Relaxed structures from a DFT study of a Si dangling bond (backed by two O and one Si) near the interface of SiO2 on Si(110)

They can include metastable forms and reference structures, such as a clean host or a free molecule. Learned potentials proposed many of the starting structures, and made any amorphous part.

A reaction's end (H8NO73Si152, net moment 1 μB), relaxed in r2SCAN:
234
Lattice="10.8886 0 0 0 11.5491 0 -0.1241 0.8352 31.0585" pbc="T T T"
Si 1.494 0.312 0.628
Si 7.917 2.152 0.642
Si 1.511 4.094 0.559
Si 2.856 6.04 0.698
Si 7.947 6.074 0.675
Si 1.429 7.893 0.672
Si 2.717 9.864 0.713
Si 6.615 0.204 0.842
Si 2.895 2.197 0.784
Si 8.061 9.924 0.825
Si 6.662 4.125 0.866
Si 6.679 8.032 0.878
Si 9.496 2.193 2.443
Si 0.006 0.291 2.503
Si 0.02 4.108 2.451
Si 9.515 6.035 2.469
Si 10.876 7.954 2.551
Si 9.535 9.903 2.633
Si 4.064 6.037 2.711
Si 3.984 9.879 2.701
Si 5.338 0.242 2.772
Si 4.044 2.2 2.801
Si 5.388 4.112 2.796
Si 5.373 7.99 2.791
Si 1.29 0.277 4.513
Si 8.18 2.19 4.458
Si 1.285 4.122 4.484
Si 8.182 6.038 4.472
Si 1.294 7.96 4.53
Si 6.814 0.266 4.581
Si 2.631 2.2 4.63
Si 6.832 4.116 4.604
Si 2.648 6.04 4.568
Si 6.825 7.967 4.61
Si 2.63 9.892 4.588
Si 8.177 9.895 4.567
Si 9.501 2.196 6.421
Si 10.848 4.126 6.433
Si 9.498 6.051 6.435
Si 5.425 0.277 6.484
Si 10.854 0.274 6.461
Si 4.061 2.205 6.498
Si 5.433 4.124 6.495
Si 4.061 6.045 6.463
Si 5.425 7.97 6.502
Si 10.854 7.967 6.47
Si 4.058 9.9 6.473
Si 9.508 9.898 6.496
Si 1.353 0.282 8.375
Si 6.782 0.283 8.399
Si 2.706 2.209 8.41
Si 8.141 2.205 8.354
Si 1.345 4.134 8.351
Si 6.786 4.132 8.408
Si 2.711 6.054 8.387
Si 8.138 6.059 8.367
Si 1.355 7.981 8.378
Si 6.779 7.984 8.425
Si 2.714 9.906 8.407
Si 8.139 9.906 8.407
Si -0.006 0.288 10.3
Si 5.429 0.291 10.32
Si 4.072 2.218 10.324
Si 9.524 2.215 10.265
Si -0.016 4.143 10.274
Si 5.429 4.139 10.325
Si 4.08 6.07 10.305
Si 9.521 6.074 10.276
Si -0.003 7.991 10.303
Si 4.078 9.916 10.331
Si 9.53 9.915 10.304
Si 5.434 7.993 10.355
Si 2.705 2.228 12.234
Si 8.169 2.224 12.19
Si 1.356 4.165 12.192
Si 6.814 4.156 12.222
Si 2.724 6.081 12.22
Si 8.169 6.083 12.207
Si 1.363 8.008 12.225
Si 8.181 9.925 12.23
Si 1.358 11.847 12.228
Si 6.815 11.846 12.217
Si 6.811 8.017 12.271
Si 2.725 9.926 12.263
Si 4.11 2.231 14.117
Si 9.562 2.238 14.083
Si 0.008 4.168 14.114
Si 5.448 4.16 14.136
Si 4.128 6.115 14.111
Si 9.538 6.102 14.118
Si 0.004 8.02 14.149
Si 5.457 11.87 14.134
Si 5.453 8.041 14.211
Si 9.536 9.941 14.161
Si 4.081 9.956 14.21
Si 0.014 11.862 14.161
Si 1.508 4.158 15.931
Si 8.257 2.256 16.015
Si 6.834 4.148 16.032
Si 2.764 6.114 16.006
Si 8.119 6.106 15.996
Si 8.114 9.96 16.044
Si 6.827 11.915 16.036
Si 2.826 2.222 16.069
Si 1.374 8.033 16.071
Si 1.364 11.912 16.096
Si 6.746 8.042 16.198
Si 2.722 9.969 16.162
Si 0.228 4.233 17.829
Si 9.565 5.985 17.802
Si 9.668 2.401 17.914
Si 4.079 6.032 17.933
Si 10.739 8.034 17.878
Si 9.468 10.05 17.927
Si 4.18 2.249 18.012
Si 5.518 4.176 17.98
Si 0.001 11.904 18.035
Si 5.505 11.855 17.97
Si 4.045 10.042 18.137
Si 5.315 7.992 18.151
O 8.654 2.856 19.148
H 3.288 2.254 19.213
O 8.723 5.621 19.209
O 1.048 4.36 19.281
O 3.172 5.953 19.318
O 6.479 11.736 19.313
O 6.445 4.265 19.36
O 8.589 10.099 19.374
O 0.907 11.694 19.407
O 3.211 10.396 19.547
O 6.081 7.696 19.62
Si 8.017 4.232 19.715
Si 0.524 7.98 20.073
Si 1.967 5.34 20.178
Si 7.451 10.878 20.248
Si 1.842 10.757 20.334
H 9.191 8.784 20.416
O 1.097 6.615 20.718
O 1.15 9.323 20.693
H 9.276 7.171 20.859
N 9.765 8.067 20.892
Si 6.07 8.22 21.138
O 6.718 9.708 21.107
O 8.285 4.194 21.289
O 8.117 11.898 21.31
O 2.503 4.556 21.471
O 4.595 8.313 21.808
O 1.967 11.489 21.758
H 9.866 8.355 21.865
O 6.912 7.214 22.132
O 3.097 2.132 22.376
O 4.953 4.002 22.367
Si 3.356 3.72 22.531
Si 7.709 0.849 22.796
O 6.603 2.017 22.779
Si 8.709 4.605 22.767
O 9.115 6.188 22.868
Si 2.088 1.014 22.958
O 9.967 3.749 23.268
O 0.707 1.719 23.427
Si 6.067 3.408 23.396
Si 7.977 7.245 23.375
Si 4.409 8.386 23.422
O 8.375 8.829 23.501
O 9.031 1.305 23.574
O 7.354 4.364 23.634
O 7.032 11.171 23.568
O 3.172 9.324 23.807
Si 10.214 2.313 23.988
O 4.088 6.898 23.996
O 2.925 4.081 24.058
O 5.796 8.951 24.063
Si 7.206 9.735 24.234
O 2.678 11.813 24.269
O 0.759 10.129 24.647
O 5.315 3.253 24.83
Si 2.361 10.314 24.805
O 7.73 6.822 24.923
H 0.29 9.399 25.057
Si 3.877 3.806 25.353
Si 3.579 6.707 25.533
O 10.126 2.544 25.593
O 1.971 6.933 25.628
O 7.586 9.954 25.783
O 10.251 7.157 25.907
O 9.056 4.878 26.144
O 4.007 5.248 26.089
Si 8.78 6.468 26.125
H 6.653 0.725 26.317
O 3.228 2.696 26.307
O 2.837 10.055 26.332
O 4.322 7.865 26.365
Si 0.774 7.022 26.713
Si 9.45 3.433 26.77
Si 6.751 10.906 26.823
O 5.292 10.274 26.978
Si 4.045 9.284 27.095
O 8.111 2.788 27.418
O 8.141 7.048 27.478
O 1.351 1.31 27.58
O 0.986 8.314 27.646
Si 2.627 2.283 27.741
O 0.837 5.755 27.682
O 10.458 3.579 28.027
O 7.464 10.875 28.267
O 9.85 12.023 28.36
O 2.161 3.637 28.504
O 9.675 9.424 28.501
O 3.723 1.481 28.623
Si 0.776 4.462 28.633
O 3.836 8.888 28.647
O 7.362 4.946 28.703
Si 7.429 3.347 28.785
Si 7.396 6.543 28.819
Si 0.352 9.175 28.849
Si 0.529 12.12 28.76
O 5.904 2.837 28.852
O 5.887 7.134 28.866
O 1.105 10.609 28.907
Si 8.924 10.803 28.911
Si 4.786 2.051 29.704
Si 4.743 7.982 29.653
O 8.282 2.905 30.099
O 8.275 6.97 30.118
O 0.669 1.326 30.184
O 0.545 4.871 30.174
O 0.49 8.486 30.297
O 3.745 6.979 30.439
O 5.515 0.885 30.55
O 8.857 10.871 30.514
H 3.529 10.703 30.623
O 3.985 3.03 30.708
O 5.506 8.983 30.657
H 5.59 5.026 30.782

A reaction's end (H8NO73Si152, net moment 1 μB), relaxed in HSE06:
234
Lattice="10.8886 0 0 0 11.5491 0 -0.1241 0.8352 31.0585" pbc="T T T"
Si 1.535 4.087 0.545
Si 1.522 0.307 0.639
Si 7.939 2.156 0.646
Si 2.873 6.04 0.695
Si 7.968 6.074 0.651
Si 1.446 7.893 0.69
Si 2.738 9.858 0.731
Si 2.923 2.194 0.782
Si 8.071 9.926 0.819
Si 6.633 0.21 0.852
Si 6.684 4.127 0.866
Si 6.699 8.027 0.873
Si 9.514 2.193 2.446
Si 0.038 4.108 2.439
Si 0.022 0.291 2.505
Si 9.53 6.032 2.457
Si 0.001 7.951 2.561
Si 9.552 9.902 2.625
Si 4.08 6.035 2.71
Si 4.006 9.877 2.712
Si 5.352 0.245 2.778
Si 4.065 2.204 2.802
Si 5.41 4.116 2.796
Si 5.392 7.987 2.787
Si 1.303 0.275 4.512
Si 8.193 2.189 4.455
Si 1.295 4.121 4.475
Si 8.197 6.035 4.459
Si 1.306 7.957 4.535
Si 6.829 0.264 4.581
Si 2.642 2.201 4.621
Si 6.847 4.115 4.606
Si 2.661 6.037 4.562
Si 6.84 7.963 4.604
Si 2.642 9.89 4.589
Si 8.19 9.893 4.558
Si 9.508 2.19 6.416
Si 10.855 4.12 6.421
Si 9.504 6.044 6.425
Si 5.431 0.27 6.474
Si 10.861 0.268 6.454
Si 4.065 2.197 6.49
Si 5.438 4.116 6.489
Si 4.066 6.037 6.458
Si 5.432 7.963 6.491
Si 10.86 7.962 6.468
Si 4.064 9.891 6.47
Si 9.514 9.89 6.489
Si 8.141 2.192 8.343
Si 1.344 4.118 8.345
Si 1.35 0.266 8.371
Si 6.781 0.268 8.392
Si 2.705 2.195 8.398
Si 6.783 4.117 8.405
Si 2.711 6.04 8.379
Si 8.136 6.045 8.351
Si 1.352 7.964 8.378
Si 6.777 7.967 8.416
Si 2.711 9.89 8.396
Si 8.137 9.89 8.396
Si 4.059 2.192 10.315
Si 9.51 2.191 10.26
Si -0.024 4.122 10.264
Si 5.419 4.117 10.319
Si 4.065 6.044 10.304
Si 9.506 6.048 10.265
Si -0.013 7.966 10.299
Si 5.423 7.969 10.342
Si 4.062 9.89 10.326
Si 9.514 9.887 10.303
Si -0.019 11.814 10.291
Si 5.418 11.816 10.305
Si 2.681 2.193 12.216
Si 8.142 2.19 12.176
Si 1.336 4.129 12.188
Si 6.788 4.12 12.225
Si 2.704 6.048 12.217
Si 8.144 6.048 12.187
Si 1.34 7.969 12.234
Si 8.16 9.889 12.226
Si 1.335 11.807 12.223
Si 6.792 11.804 12.205
Si 6.789 7.978 12.265
Si 2.702 9.891 12.25
Si 4.074 2.179 14.101
Si 9.53 2.19 14.066
Si -0.024 4.123 14.103
Si 5.415 4.11 14.14
Si 4.085 6.065 14.125
Si 9.498 6.054 14.1
Si -0.024 11.809 14.147
Si 5.418 11.814 14.11
Si -0.024 7.965 14.159
Si 5.423 7.987 14.2
Si 4.039 9.892 14.199
Si 9.502 9.881 14.162
Si 1.459 4.106 15.931
Si 2.767 2.165 16.033
Si 8.227 2.196 15.992
Si 6.8 4.088 16.037
Si 8.084 6.049 15.974
Si 2.713 6.066 16.019
Si 8.082 9.897 16.049
Si 6.805 11.854 15.995
Si 1.271 7.953 16.13
Si 2.64 9.877 16.127
Si 1.328 11.844 16.081
Si 6.708 7.979 16.187
Si 0.181 4.188 17.838
Si 9.501 5.928 17.807
Si 9.651 2.319 17.893
Si 5.436 11.782 17.887
Si 4.124 2.175 17.96
Si 5.47 4.094 17.99
Si 4.039 5.967 17.954
Si 10.649 7.967 18.003
Si 9.405 9.983 17.97
Si -0.03 11.812 18.022
Si 5.268 7.938 18.146
Si 3.982 9.974 18.075
O 8.592 2.74 19.083
O 8.577 5.488 19.105
H 3.233 2.161 19.157
O 6.351 11.618 19.23
O 1.009 4.314 19.273
O 3.114 5.896 19.31
O 6.375 4.099 19.377
O 8.555 10.18 19.374
O 0.853 11.577 19.399
O 3.194 10.381 19.479
O 6.037 7.707 19.601
Si 7.961 4.104 19.687
Si 1.914 5.296 20.195
Si 7.377 10.892 20.227
Si 0.352 7.925 20.268
Si 1.838 10.671 20.318
O 1.251 9.209 20.684
O 1.054 6.544 20.76
Si 6.08 8.218 21.129
O 6.694 9.712 21.1
O 8.337 4.069 21.234
O 7.869 12.072 21.199
O 2.485 4.489 21.454
H 10.356 11.338 21.726
O 1.991 11.469 21.708
O 4.603 8.3 21.805
H 9.731 9.838 21.809
O 6.905 7.205 22.108
N 9.887 10.685 22.337
O 3.075 2.107 22.397
O 4.933 3.988 22.375
Si 3.345 3.693 22.536
Si 8.74 4.589 22.688
O 9.134 6.167 22.733
Si 7.666 0.849 22.767
Si 2.056 0.982 22.929
O 6.493 1.966 22.861
H 10.526 10.447 23.085
O 10.024 3.799 23.248
Si 8.035 7.221 23.288
O 0.643 1.658 23.356
Si 6.065 3.407 23.397
Si 4.435 8.379 23.414
O 8.925 1.469 23.535
O 7.379 4.343 23.548
O 8.381 8.788 23.497
O 7.054 11.148 23.549
O 3.2 9.32 23.807
Si 10.195 2.344 23.943
O 4.091 6.902 24.005
O 2.921 4.067 24.062
O 5.809 8.946 24.061
Si 7.236 9.711 24.2
O 2.602 11.786 24.26
O 0.781 10.02 24.714
O 7.808 6.759 24.845
Si 2.378 10.281 24.809
O 5.343 3.343 24.855
H 0.394 9.178 24.955
Si 3.883 3.829 25.353
Si 3.582 6.724 25.536
O 10.152 2.543 25.561
O 1.979 6.98 25.641
O 7.605 9.938 25.757
O 10.274 7.146 25.937
O 3.964 5.262 26.105
Si 8.799 6.449 26.088
O 9.088 4.865 26.157
H 6.67 0.717 26.274
O 3.259 2.698 26.308
O 2.884 10.062 26.332
O 4.346 7.862 26.375
Si 0.793 7.018 26.734
Si 9.49 3.419 26.751
Si 6.786 10.9 26.783
O 5.333 10.269 26.996
Si 4.086 9.286 27.091
O 8.161 2.781 27.433
O 8.121 7.022 27.434
O 1.404 1.288 27.603
Si 2.671 2.275 27.737
O 0.892 5.739 27.68
O 0.997 8.287 27.698
O 10.509 3.561 28.003
O 7.509 10.897 28.226
O 9.897 12.018 28.375
O 2.198 3.617 28.515
O 9.694 9.424 28.531
O 3.774 1.487 28.621
Si 0.816 4.445 28.618
O 3.871 8.889 28.647
O 7.389 4.938 28.724
Si 7.476 3.343 28.792
Si 7.413 6.535 28.794
Si 0.572 12.104 28.773
O 5.957 2.827 28.881
O 5.904 7.118 28.878
Si 0.365 9.168 28.876
O 1.131 10.593 28.939
Si 8.947 10.811 28.9
Si 4.765 7.978 29.647
Si 4.823 2.05 29.709
O 8.321 2.915 30.118
O 8.288 6.97 30.1
O 0.705 1.307 30.201
O 0.58 4.854 30.163
O 0.49 8.498 30.336
O 3.763 6.99 30.447
O 8.84 10.889 30.503
O 5.532 0.885 30.571
H 3.555 10.693 30.649
O 4.014 3.021 30.717
O 5.527 8.972 30.661
H 5.599 5.019 30.795

A reaction's end (H8NO73Si152, net moment 1 μB), relaxed in HSE06:
234
Lattice="10.8886 0 0 0 11.5491 0 -0.1241 0.8352 31.0585" pbc="T T T"
Si 1.509 0.317 0.648
Si 1.528 4.105 0.551
Si 7.932 2.168 0.657
Si 2.874 6.054 0.697
Si 7.966 6.089 0.652
Si 1.444 7.903 0.696
Si 2.732 9.872 0.735
Si 2.91 2.207 0.788
Si 8.062 9.934 0.831
Si 6.628 0.221 0.859
Si 6.681 4.141 0.872
Si 6.689 8.038 0.876
Si 0.036 4.127 2.448
Si 0.019 0.307 2.516
Si 9.514 2.21 2.453
Si 9.527 6.05 2.461
Si 0 7.968 2.567
Si 9.55 9.918 2.633
Si 4.08 6.049 2.713
Si 4.004 9.892 2.715
Si 5.35 0.261 2.787
Si 4.062 2.22 2.805
Si 5.41 4.13 2.802
Si 5.388 8.001 2.793
Si 1.306 0.294 4.519
Si 8.196 2.209 4.462
Si 1.297 4.14 4.482
Si 8.2 6.054 4.465
Si 1.309 7.976 4.539
Si 6.831 0.284 4.587
Si 2.645 2.22 4.628
Si 6.85 4.134 4.609
Si 2.663 6.056 4.566
Si 6.842 7.982 4.607
Si 2.645 9.909 4.594
Si 8.192 9.912 4.565
Si 9.514 2.211 6.423
Si 10.862 4.142 6.429
Si 9.511 6.066 6.429
Si -0.021 0.29 6.46
Si 5.438 0.293 6.483
Si 4.072 2.219 6.494
Si 5.445 4.139 6.493
Si 4.073 6.058 6.461
Si -0.021 7.984 6.473
Si 5.439 7.985 6.495
Si 4.073 9.914 6.473
Si 9.521 9.912 6.494
Si 1.363 0.291 8.373
Si 6.791 0.293 8.402
Si 2.717 2.22 8.404
Si 8.151 2.217 8.352
Si 1.355 4.143 8.351
Si 6.794 4.142 8.407
Si 2.722 6.065 8.383
Si 8.147 6.07 8.357
Si 1.365 7.989 8.38
Si 6.787 7.991 8.419
Si 2.724 9.915 8.401
Si 8.146 9.915 8.399
Si -0.004 0.292 10.29
Si 5.434 0.295 10.32
Si 4.075 2.22 10.321
Si 9.528 2.219 10.264
Si 5.436 4.145 10.321
Si -0.008 4.151 10.271
Si 4.08 6.07 10.306
Si 9.523 6.077 10.269
Si 0.002 7.995 10.3
Si 5.438 7.995 10.346
Si 4.078 9.918 10.332
Si 9.528 9.916 10.303
Si 2.698 2.221 12.221
Si 8.168 2.22 12.185
Si 1.352 4.156 12.197
Si 6.815 4.15 12.221
Si 2.719 6.077 12.219
Si 8.169 6.08 12.195
Si 1.358 8 12.232
Si 8.177 9.92 12.226
Si 1.351 11.837 12.219
Si 6.815 11.841 12.221
Si 6.808 8.006 12.267
Si 2.719 9.924 12.255
Si 4.09 2.216 14.109
Si 9.546 2.216 14.085
Si 5.436 4.139 14.124
Si -0.007 4.15 14.115
Si 4.112 6.094 14.116
Si 9.521 6.081 14.114
Si -0.001 11.838 14.143
Si 5.45 11.859 14.133
Si 0.004 7.997 14.158
Si 5.443 8.025 14.199
Si 4.078 9.94 14.19
Si 9.524 9.912 14.155
Si 2.778 2.209 16.04
Si 8.237 2.222 16.014
Si 1.454 4.149 15.958
Si 6.81 4.109 16.022
Si 2.748 6.084 16.011
Si 8.081 6.075 15.969
Si 8.11 9.923 16.042
Si 6.815 11.873 16.045
Si 1.367 8.005 16.083
Si 2.718 9.936 16.134
Si 1.367 11.876 16.063
Si 6.727 8.009 16.187
Si 9.662 2.367 17.911
Si 0.158 4.278 17.862
Si 4.068 5.981 17.947
Si 9.41 6.02 17.861
Si 10.775 8.036 17.939
Si 9.47 10.043 17.929
Si 4.13 2.197 17.971
Si 5.488 4.102 17.97
Si 5.467 11.816 17.975
Si 0.016 11.887 17.996
Si 4.013 9.989 18.136
Si 5.301 7.946 18.151
H 8.907 7.522 18.258
H 3.24 2.216 19.168
O 8.63 2.68 19.162
O 8.664 5.4 19.21
O 6.402 4.072 19.346
O 1.005 4.379 19.283
O 3.155 5.899 19.309
O 8.578 10.225 19.319
O 6.404 11.74 19.329
O 0.913 11.68 19.362
O 3.153 10.316 19.518
O 6.081 7.662 19.594
Si 7.966 4.04 19.74
Si 1.938 5.343 20.195
Si 0.332 7.941 20.236
Si 7.43 10.9 20.236
Si 1.788 10.703 20.315
O 1.103 6.612 20.739
H 9.118 7.126 20.691
H 9.144 8.775 20.703
O 1.051 9.315 20.669
N 9.668 7.941 20.924
O 6.718 9.692 21.044
Si 6.131 8.187 21.117
O 8.206 4.024 21.312
O 8.055 11.911 21.325
O 2.49 4.53 21.462
O 1.953 11.457 21.721
O 4.664 8.237 21.806
O 7.017 7.212 22.079
O 3.019 2.11 22.37
O 4.919 3.935 22.384
Si 3.317 3.685 22.534
Si 7.658 0.788 22.835
Si 8.671 4.506 22.766
O 9.154 6.048 22.833
Si 2.049 0.957 22.944
O 6.55 1.951 22.851
O 9.916 3.624 23.253
Si 8.148 7.249 23.266
O 0.654 1.607 23.443
Si 6.032 3.36 23.423
Si 4.467 8.323 23.412
O 8.439 8.842 23.484
O 8.977 1.205 23.64
O 6.979 11.092 23.564
O 7.322 4.306 23.651
O 3.242 9.287 23.772
Si 10.171 2.217 24.005
O 4.094 6.856 24.004
O 2.895 4.054 24.062
O 5.845 8.856 24.076
Si 7.24 9.664 24.23
O 2.684 11.768 24.241
H 0.413 9.172 24.529
O 0.809 10.04 24.606
O 7.852 6.828 24.832
Si 2.401 10.257 24.755
O 5.28 3.234 24.858
Si 3.844 3.792 25.357
Si 3.591 6.695 25.539
O 10.113 2.501 25.606
O 1.992 6.966 25.647
O 7.613 9.919 25.777
O 10.288 7.134 25.945
O 9.071 4.862 26.136
O 3.973 5.228 26.099
Si 8.809 6.456 26.083
O 3.194 2.689 26.32
O 2.875 10.021 26.291
H 6.694 12.254 26.292
O 4.358 7.834 26.375
Si 0.806 7.027 26.739
Si 9.465 3.426 26.764
Si 6.782 10.883 26.793
O 5.319 10.265 26.961
Si 4.079 9.269 27.067
O 8.134 2.795 27.446
O 8.123 7.015 27.432
O 1.371 1.287 27.627
O 0.909 5.747 27.689
O 1.006 8.29 27.711
Si 2.636 2.271 27.761
O 10.483 3.591 28.014
O 7.485 10.861 28.247
O 9.867 12.008 28.388
O 2.171 3.611 28.544
O 9.686 9.41 28.539
O 3.755 1.491 28.633
Si 0.8 4.46 28.631
O 3.872 8.897 28.631
O 7.374 4.95 28.742
Si 7.456 3.355 28.806
Si 7.412 6.546 28.797
Si 0.54 12.101 28.794
O 5.936 2.84 28.889
O 5.906 7.136 28.879
Si 0.359 9.165 28.884
Si 8.929 10.791 28.912
O 1.113 10.595 28.958
Si 4.762 7.994 29.643
Si 4.806 2.059 29.718
O 8.305 2.922 30.127
O 8.287 6.984 30.102
O 0.67 1.307 30.22
O 0.563 4.874 30.176
O 0.486 8.497 30.346
O 3.759 7.006 30.445
O 8.831 10.875 30.515
O 5.524 0.898 30.58
O 4.002 3.032 30.726
O 5.518 8.988 30.663
H 3.547 10.709 30.651
H 5.592 5.031 30.805
